Relaxed point defects in BaLa4Au4 (Immm)

Each is one defect in a periodic cell, named by the atoms that it adds and removes. Nearby atoms may have rearranged, and its site needn't be the most stable one. Unless it was free, the lattice is the bulk crystal's, which may come from another functional.

One Ba vacancy (Au24Ba5La24), relaxed in r2SCAN:
53
Lattice="-4.01 0 -9.5208 -12.0301 0 0 -26.0653 14.8736 -2.3802" pbc="T T T"
La -36.111 11.938 -9.601
Ba -12.832 0.001 -9.495
Au -19.989 3.483 -9.524
Au -12.061 3.484 -9.516
Au -16.025 3.578 -9.52
La -26.054 6.105 -9.514
La -22.047 6.093 -9.52
La -18.046 6.102 -9.523
Au -30.09 9.325 -9.504
Au -26.067 9.35 -9.524
Au -22.058 9.352 -9.531
La -32.089 11.851 -9.521
La -28.102 11.851 -9.505
La -10.011 2.933 -7.219
Au -20.044 5.523 -7.151
La -24.05 8.799 -7.156
Au -26.054 11.368 -7.162
La -18.018 3.016 -7.142
La -14.029 3.025 -7.124
Au -24.044 5.533 -7.15
Au -16.043 5.551 -7.128
La -28.077 8.773 -7.134
La -20.062 8.792 -7.117
Au -34.1 11.374 -7.14
Au -30.119 11.369 -7.117
Ba -4.003 0.001 -4.901
Ba -8.02 0 -4.76
Au -11.987 3.504 -4.783
Au -8.006 3.5 -4.761
La -22.043 6.082 -4.784
La -14.029 6.101 -4.767
Au -26.063 9.322 -4.773
Au -18.061 9.341 -4.751
Au -22.062 9.351 -4.75
La -28.076 11.848 -4.777
La -24.088 11.858 -4.759
Au -16.051 3.505 -4.739
La -18.056 6.075 -4.745
La -32.095 11.941 -4.682
Ba -12.037 -0.001 -4.62
La -14.004 3.022 -2.396
La -10.017 3.022 -2.38
Au -20.047 5.522 -2.37
Au -16.039 5.523 -2.377
Au -12.016 5.548 -2.397
La -24.059 8.771 -2.378
La -20.059 8.781 -2.381
La -16.052 8.769 -2.387
Au -26.081 11.296 -2.381
Au -30.045 11.39 -2.385
Au -22.116 11.391 -2.377
La -5.994 2.935 -2.3
Ba -3.208 -0.001 -0.026

One La vacancy (Au24Ba6La23), relaxed in r2SCAN:
53
Lattice="-4.01 0 -9.5208 -12.0301 0 0 -26.0653 14.8736 -2.3802" pbc="T T T"
Ba -38.57 14.696 -11.611
La -32.101 11.891 -9.551
Au -20.028 3.488 -9.529
Au -16.049 3.532 -9.54
Au -11.992 3.462 -9.51
La -26.076 6.115 -9.524
La -22.065 6.078 -9.518
La -18.065 6.113 -9.53
Au -30.227 9.324 -9.52
Au -25.934 9.316 -9.517
Au -22.064 9.336 -9.518
La -24.065 11.889 -9.485
Ba -29.567 14.684 -7.452
La -28.067 8.964 -7.281
La -18.028 2.986 -7.151
Au -16.035 5.603 -7.169
La -10.018 2.971 -7.126
La -14.025 3.062 -7.139
Au -24.035 5.544 -7.13
Au -20.062 5.514 -7.139
La -24.036 8.781 -7.108
La -20.069 8.763 -7.106
Au -30.208 11.346 -7.118
Au -34.097 11.37 -7.139
Au -26.019 11.414 -7.092
Ba -33.636 14.867 -7.1
Au -16.037 3.499 -4.78
Au -8.012 3.478 -4.756
La -18.018 6.089 -4.799
La -14.021 6.135 -4.76
Au -26.08 9.323 -4.758
Au -18.023 9.311 -4.778
La -32.105 11.868 -4.763
La -28.11 11.867 -4.774
Au -11.999 3.528 -4.734
La -22.047 6.088 -4.718
Au -22.095 9.308 -4.738
La -24.07 11.857 -4.745
Ba -11.574 0.016 -4.65
La -18.017 2.982 -2.392
La -14.037 2.995 -2.427
Au -20.021 5.516 -2.377
Au -16.049 5.53 -2.398
Au -12.041 5.599 -2.362
La -20.046 8.77 -2.407
La -16.081 8.781 -2.407
Au -21.955 11.34 -2.4
Au -30.099 11.37 -2.379
Au -26.152 11.404 -2.425
Ba -30.503 14.87 -2.428
La -9.977 2.988 -2.336
La -24.084 8.964 -2.239
Ba -0.43 0.014 -0.094

One Au vacancy (Au23Ba6La24), relaxed in r2SCAN:
53
Lattice="-4.01 0 -9.5208 -12.0301 0 0 -26.0653 14.8736 -2.3802" pbc="T T T"
Ba -11.79 0.015 -9.504
Au -19.997 3.507 -9.523
Au -12.054 3.513 -9.52
La -26.049 6.092 -9.526
La -22.036 6.11 -9.522
La -18.016 6.095 -9.52
Au -30.068 9.313 -9.52
Au -26.057 9.317 -9.518
Au -22.053 9.343 -9.517
La -32.098 11.865 -9.519
La -28.08 11.871 -9.517
La -24.079 11.877 -9.516
Au -16.019 5.503 -7.17
La -18.04 3.05 -7.14
La -13.987 3.046 -7.107
La -9.998 3.015 -7.145
Au -20.038 5.546 -7.142
Au -24.042 5.552 -7.141
La -28.071 8.774 -7.146
La -24.062 8.777 -7.137
La -20.052 8.781 -7.141
Au -34.088 11.376 -7.139
Au -30.075 11.369 -7.146
Au -26.071 11.363 -7.137
Ba -4.383 0.021 -4.819
Au -16.013 3.502 -4.758
Au -12.006 3.499 -4.765
Au -7.989 3.49 -4.764
La -22.042 6.1 -4.767
La -18.05 6.099 -4.761
La -14.032 6.096 -4.76
Au -26.06 9.325 -4.754
Au -22.048 9.334 -4.755
Au -18.039 9.335 -4.764
La -32.088 11.88 -4.764
La -28.086 11.86 -4.759
La -24.064 11.858 -4.759
Ba -12.401 0.019 -4.709
Ba -8.394 0.007 -4.745
La -18.028 3.009 -2.377
La -14.041 3.048 -2.4
La -9.986 3.053 -2.402
Au -20.029 5.548 -2.385
Au -16.033 5.547 -2.383
Au -12.011 5.502 -2.359
La -24.04 8.769 -2.369
La -20.03 8.782 -2.378
La -16.024 8.771 -2.377
Au -30.09 11.369 -2.379
Au -26.072 11.361 -2.376
Au -22.065 11.363 -2.378
Ba -37.844 14.807 -2.387
Ba -3.764 0.009 -0.01
